Relaxed point defects in TeAl2O6 (P-31m)

Each is one defect in a periodic cell, named by the atoms that it adds and removes. Nearby atoms may have rearranged, and its site needn't be the most stable one. Unless it was free, the lattice is the bulk crystal's, which may come from another functional.

One interstitial F atom (Al16FO48Te8, charge -1), loosely relaxed in r2SCAN:
73
Lattice="9.5322 0 0 4.7661 8.2551 0 2.383 -4.1276 8.4726" pbc="T T T"
O 6.41 -0.011 1.091
O 8.728 1.4 1.086
O 6.367 2.751 1.101
O 3.994 4.124 1.088
O 8.731 4.142 1.098
O 6.347 5.495 1.101
O 11.105 5.558 1.09
O 13.466 6.837 1.088
O 8.725 6.867 1.087
O 1.434 -0.139 1.21
O 4.179 1.31 1.222
O 11.075 2.962 1.213
Al 2.388 1.383 1.903
Al 7.15 1.377 2.123
Al 9.514 2.779 2.148
Al 4.761 5.494 2.123
Al 9.531 5.514 2.118
Al 7.139 6.858 2.148
Al 11.917 6.88 2.132
Al 4.794 2.756 2.167
O 5.563 -1.374 3.136
O 3.151 0.003 3.133
O 7.954 0 3.126
O 10.339 1.396 3.113
O 12.719 2.74 3.128
O 12.703 5.505 3.143
O 10.318 -1.429 3.188
O 5.612 1.403 3.205
O 7.947 2.751 3.159
O 5.563 4.129 3.157
O 10.267 4.167 3.2
O 7.952 5.517 3.153
Te 4.756 -0.004 4.234
Te 9.551 0.01 4.208
Te 11.893 4.118 4.233
Te 7.165 4.143 4.261
O 3.959 -1.396 5.336
O 8.737 -1.371 5.312
O 6.401 0.035 5.265
O 11.134 0.004 5.315
O 3.973 1.381 5.332
O 8.737 1.384 5.309
O 11.123 2.684 5.267
O 6.358 2.765 5.343
O 13.5 4.125 5.325
O 6.303 5.527 5.281
O 11.113 5.522 5.339
O 8.76 4.134 5.355
Al 9.52 -2.748 6.345
Al 11.89 -1.37 6.32
Al 7.164 -1.349 6.301
Al 7.148 1.381 6.345
Al 11.921 1.374 6.35
Al 9.545 2.726 6.319
Al 14.297 2.757 6.336
Al 4.773 -2.748 6.566
O 5.604 -1.16 7.249
O 2.978 -2.81 7.26
O 10.488 3.985 7.251
O 7.949 -2.726 7.38
O 10.313 -1.373 7.368
O 7.946 0.015 7.367
O 12.69 0 7.381
O 5.576 1.433 7.377
O 10.334 1.367 7.37
O 7.957 2.736 7.383
O 12.748 2.714 7.378
O 15.034 4.12 7.38
F 4.779 -2.747 8.47
Te 9.528 0.001 8.47
Te 14.3 0.059 8.471
Te 11.965 4.105 8.47
Te 16.632 4.103 8.47

One interstitial F atom (Al16FO48Te8, charge +1), loosely relaxed in r2SCAN:
73
Lattice="9.5322 0 0 4.7661 8.2551 0 2.383 -4.1276 8.4726" pbc="T T T"
Te 4.816 0.012 0.012
Te 2.431 4.13 0.009
Te 7.19 4.147 0.007
O 8.764 1.537 0.978
O 6.424 -0.018 1.104
F 1.931 0.108 1.095
O 4.049 1.396 1.11
O 11.183 2.73 1.103
O 6.406 2.753 1.088
O 4.024 4.067 1.115
O 8.787 4.152 1.089
O 6.38 5.526 1.123
O 11.135 5.481 1.117
O 13.313 6.515 1.147
O 8.776 6.875 1.105
O 14.266 7.523 1.286
Al 7.214 1.377 2.086
Al 4.842 2.728 2.118
Al 9.59 2.774 2.099
Al 9.561 5.492 2.12
Al 2.501 1.438 2.198
Al 4.804 5.394 2.208
Al 11.872 6.84 2.226
Al 7.219 6.857 2.174
O 7.98 -0.004 3.111
O 10.372 1.347 3.07
O 8.009 2.738 3.143
O 5.572 -1.398 3.177
O 10.407 -1.428 3.217
O 3.224 0.012 3.168
O 5.636 1.384 3.152
O 12.788 2.751 3.189
O 5.608 4.085 3.181
O 10.352 4.115 3.164
O 8 5.501 3.169
O 12.738 5.476 3.214
Te 4.82 0.026 4.246
Te 9.566 0.02 4.226
Te 7.213 4.111 4.24
Te 11.944 4.117 4.262
O 4.017 -1.354 5.312
O 8.753 -1.35 5.314
O 6.418 0.018 5.324
O 11.167 0.055 5.305
O 3.998 1.395 5.328
O 8.773 1.41 5.319
O 11.145 2.74 5.332
O 6.394 2.76 5.35
O 13.547 4.131 5.338
O 8.796 4.153 5.344
O 11.175 5.531 5.332
O 6.415 5.493 5.37
Al 4.865 -2.71 6.297
Al 9.527 -2.707 6.296
Al 11.952 -1.288 6.273
Al 14.312 2.74 6.325
Al 7.193 -1.342 6.377
Al 7.187 1.393 6.356
Al 11.948 1.401 6.384
Al 9.579 2.776 6.36
O 3.308 -2.58 7.336
O 10.372 -1.352 7.329
O 7.991 -2.718 7.387
O 5.616 -1.363 7.376
O 7.977 0.041 7.39
O 12.738 0.024 7.382
O 5.601 1.395 7.372
O 10.356 1.412 7.39
O 7.972 2.843 7.368
O 12.753 2.757 7.388
O 10.357 4.157 7.384
O 15.026 4.16 7.362
Te 11.885 -3.88 8.203

One interstitial F atom (Al16FO48Te8, charge +3), loosely relaxed in r2SCAN:
73
Lattice="9.5322 0 0 4.7661 8.2551 0 2.383 -4.1276 8.4726" pbc="T T T"
Te 7.147 4.111 0.013
Te 9.521 8.226 0.016
O 1.693 1.666 0.198
O 11.006 2.783 0.972
O 6.361 -0.037 1.11
O 8.749 1.304 1.072
O 6.345 2.705 1.093
O 3.971 4.122 1.075
O 8.744 4.064 1.109
O 6.35 5.466 1.138
O 11.134 5.5 1.071
O 8.728 6.83 1.11
O 13.451 6.776 1.138
F 1.612 -0.24 1.226
O 3.895 1.334 1.156
Al 7.095 1.339 2.143
Al 4.764 2.731 2.098
Al 9.55 5.45 2.089
Al 9.449 2.71 2.217
Al 4.774 5.448 2.184
Al 7.198 6.723 2.223
Al 11.88 6.845 2.191
Al 2.498 1.252 2.406
O 7.94 -0.021 3.143
O 10.349 1.325 3.087
O 12.701 2.746 3.122
O 10.353 4.065 3.089
O 5.558 -1.44 3.168
O 10.334 -1.431 3.19
O 3.183 -0.137 3.23
O 5.534 1.35 3.156
O 7.922 2.677 3.178
O 5.552 4.088 3.178
O 7.997 5.427 3.192
O 12.71 5.483 3.155
Te 11.917 4.124 4.241
Te 4.805 -0.045 4.265
Te 9.514 -0.027 4.252
Te 7.153 4.09 4.258
O 8.734 -1.394 5.338
O 6.399 -0.007 5.318
O 11.119 0.036 5.308
O 3.957 1.356 5.309
O 8.753 1.398 5.322
O 6.359 2.741 5.342
O 11.111 2.748 5.318
O 13.514 4.14 5.307
O 11.148 5.518 5.313
O 3.97 -1.411 5.353
O 8.737 4.118 5.382
O 6.411 5.475 5.428
Al 4.846 -2.75 6.26
Al 11.891 -1.289 6.286
Al 7.182 1.367 6.299
Al 14.252 2.751 6.252
Al 9.51 -2.735 6.355
Al 7.18 -1.369 6.378
Al 11.897 1.394 6.365
Al 9.554 2.755 6.378
O 5.587 -1.305 7.339
O 5.617 1.493 7.324
O 7.928 -2.751 7.408
O 10.349 -1.387 7.377
O 7.94 0.02 7.384
O 12.724 0.015 7.373
O 10.324 1.385 7.401
O 12.705 2.739 7.368
O 7.93 2.764 7.444
O 14.972 4.103 7.365
O 10.283 4.151 7.405
O 3.152 -2.724 7.474
Te 4.854 0.155 8.364
Te 16.434 3.964 8.468

One interstitial F atom (Al16FO48Te8, atomic moments summing to 0.9 μB), loosely relaxed in r2SCAN:
73
Lattice="9.5322 0 0 4.7661 8.2551 0 2.383 -4.1276 8.4726" pbc="T T T"
Te 4.807 0.012 0.009
Te 7.193 4.143 0.002
O 8.707 1.56 1.035
O 6.406 -0.014 1.108
O 4.05 1.402 1.113
O 11.18 2.728 1.105
O 6.39 2.764 1.092
O 4.018 4.07 1.115
O 8.785 4.16 1.093
O 6.391 5.515 1.131
O 11.131 5.476 1.119
O 8.787 6.868 1.112
F 1.985 0.065 1.166
O 13.297 6.51 1.151
O 14.277 7.509 1.313
Al 7.215 1.385 2.084
Al 4.837 2.74 2.118
Al 9.571 2.761 2.092
Al 9.563 5.49 2.123
Al 2.5 1.432 2.199
Al 4.803 5.409 2.195
Al 11.871 6.842 2.214
Al 7.228 6.854 2.184
O 7.969 -0.015 3.121
O 10.379 1.346 3.074
O 5.639 1.396 3.149
O 5.58 -1.395 3.173
O 10.424 -1.447 3.245
O 3.243 0.02 3.177
O 7.995 2.753 3.159
O 12.782 2.751 3.185
O 5.6 4.096 3.18
O 10.347 4.108 3.161
O 8.005 5.502 3.175
O 12.731 5.473 3.212
Te 4.833 0.04 4.245
Te 9.57 0.007 4.219
Te 7.207 4.115 4.256
Te 11.936 4.117 4.265
O 8.757 -1.368 5.313
O 4.034 -1.327 5.288
O 6.43 0.021 5.32
O 11.175 0.056 5.3
O 4.003 1.412 5.325
O 8.786 1.382 5.296
O 11.134 2.743 5.333
O 6.381 2.755 5.343
O 13.533 4.13 5.331
O 8.796 4.155 5.345
O 11.165 5.532 5.331
O 6.408 5.498 5.365
Al 4.854 -2.696 6.302
Al 9.529 -2.718 6.309
Al 11.964 -1.275 6.267
Al 14.312 2.747 6.338
Al 7.199 -1.348 6.37
Al 7.2 1.387 6.359
Al 11.947 1.408 6.375
Al 9.559 2.76 6.368
O 3.352 -2.455 7.275
O 10.373 -1.35 7.331
O 8.007 2.707 7.325
O 7.979 -2.72 7.385
O 5.637 -1.35 7.372
O 7.982 0.015 7.385
O 12.74 0.056 7.375
O 5.596 1.385 7.369
O 10.37 1.402 7.387
O 12.739 2.758 7.387
O 10.347 4.156 7.391
O 14.974 4.152 7.352
Te 2.367 -3.859 8.167
Te 4.808 -0.002 8.472

One interstitial F atom (Al16FO48Te8, charge +2, atomic moments summing to 0.9 μB), loosely relaxed in r2SCAN:
73
Lattice="9.5322 0 0 4.7661 8.2551 0 2.383 -4.1276 8.4726" pbc="T T T"
Te 7.165 4.115 0.023
Te 9.529 8.236 0.019
Te 14.029 8.078 0.094
O 6.374 -0.04 1.118
O 8.672 1.306 1.135
O 3.943 1.355 1.118
O 6.359 2.719 1.097
O 3.985 4.104 1.1
O 8.763 4.079 1.112
O 11.123 5.478 1.11
O 8.734 6.842 1.12
O 11.133 2.732 1.165
O 6.365 5.497 1.151
O 13.435 6.741 1.183
F 1.696 -0.141 1.32
Al 4.775 2.732 2.094
Al 9.55 5.463 2.115
Al 7.113 1.352 2.156
Al 9.513 2.729 2.177
Al 4.791 5.437 2.204
Al 11.868 6.829 2.22
Al 2.446 1.362 2.26
Al 7.221 6.78 2.266
O 10.327 1.347 3.125
O 5.556 -1.408 3.171
O 10.325 -1.395 3.176
O 3.194 -0.025 3.196
O 7.922 -0.026 3.17
O 5.565 1.386 3.158
O 7.942 2.702 3.173
O 12.746 2.732 3.173
O 5.56 4.077 3.17
O 10.339 4.099 3.166
O 7.994 5.442 3.193
O 12.729 5.475 3.177
Te 4.8 0.014 4.248
Te 9.505 0.005 4.258
Te 7.147 4.083 4.256
Te 11.941 4.103 4.256
O 3.988 -1.354 5.268
O 11.118 0.068 5.304
O 3.967 1.375 5.342
O 11.123 2.743 5.342
O 8.769 4.095 5.331
O 13.528 4.122 5.341
O 6.34 5.512 5.296
O 11.194 5.534 5.302
O 8.738 -1.37 5.353
O 6.381 0 5.352
O 8.732 1.4 5.36
O 6.361 2.735 5.369
Al 4.883 -2.716 6.169
Al 11.879 -1.268 6.209
Al 9.523 -2.731 6.34
Al 14.271 2.728 6.318
Al 7.18 -1.365 6.406
Al 7.154 1.363 6.368
Al 11.915 1.398 6.391
Al 9.547 2.757 6.394
O 3.233 -2.675 6.982
O 7.957 -2.75 7.408
O 5.557 -1.391 7.378
O 10.373 -1.391 7.372
O 7.943 0.012 7.415
O 12.708 -0.022 7.388
O 5.58 1.416 7.4
O 10.33 1.388 7.413
O 12.723 2.733 7.401
O 10.322 4.146 7.371
O 15.033 4.125 7.367
O 7.91 2.778 7.471
O 3.538 -2.966 8.252
Te 4.79 0.016 8.462
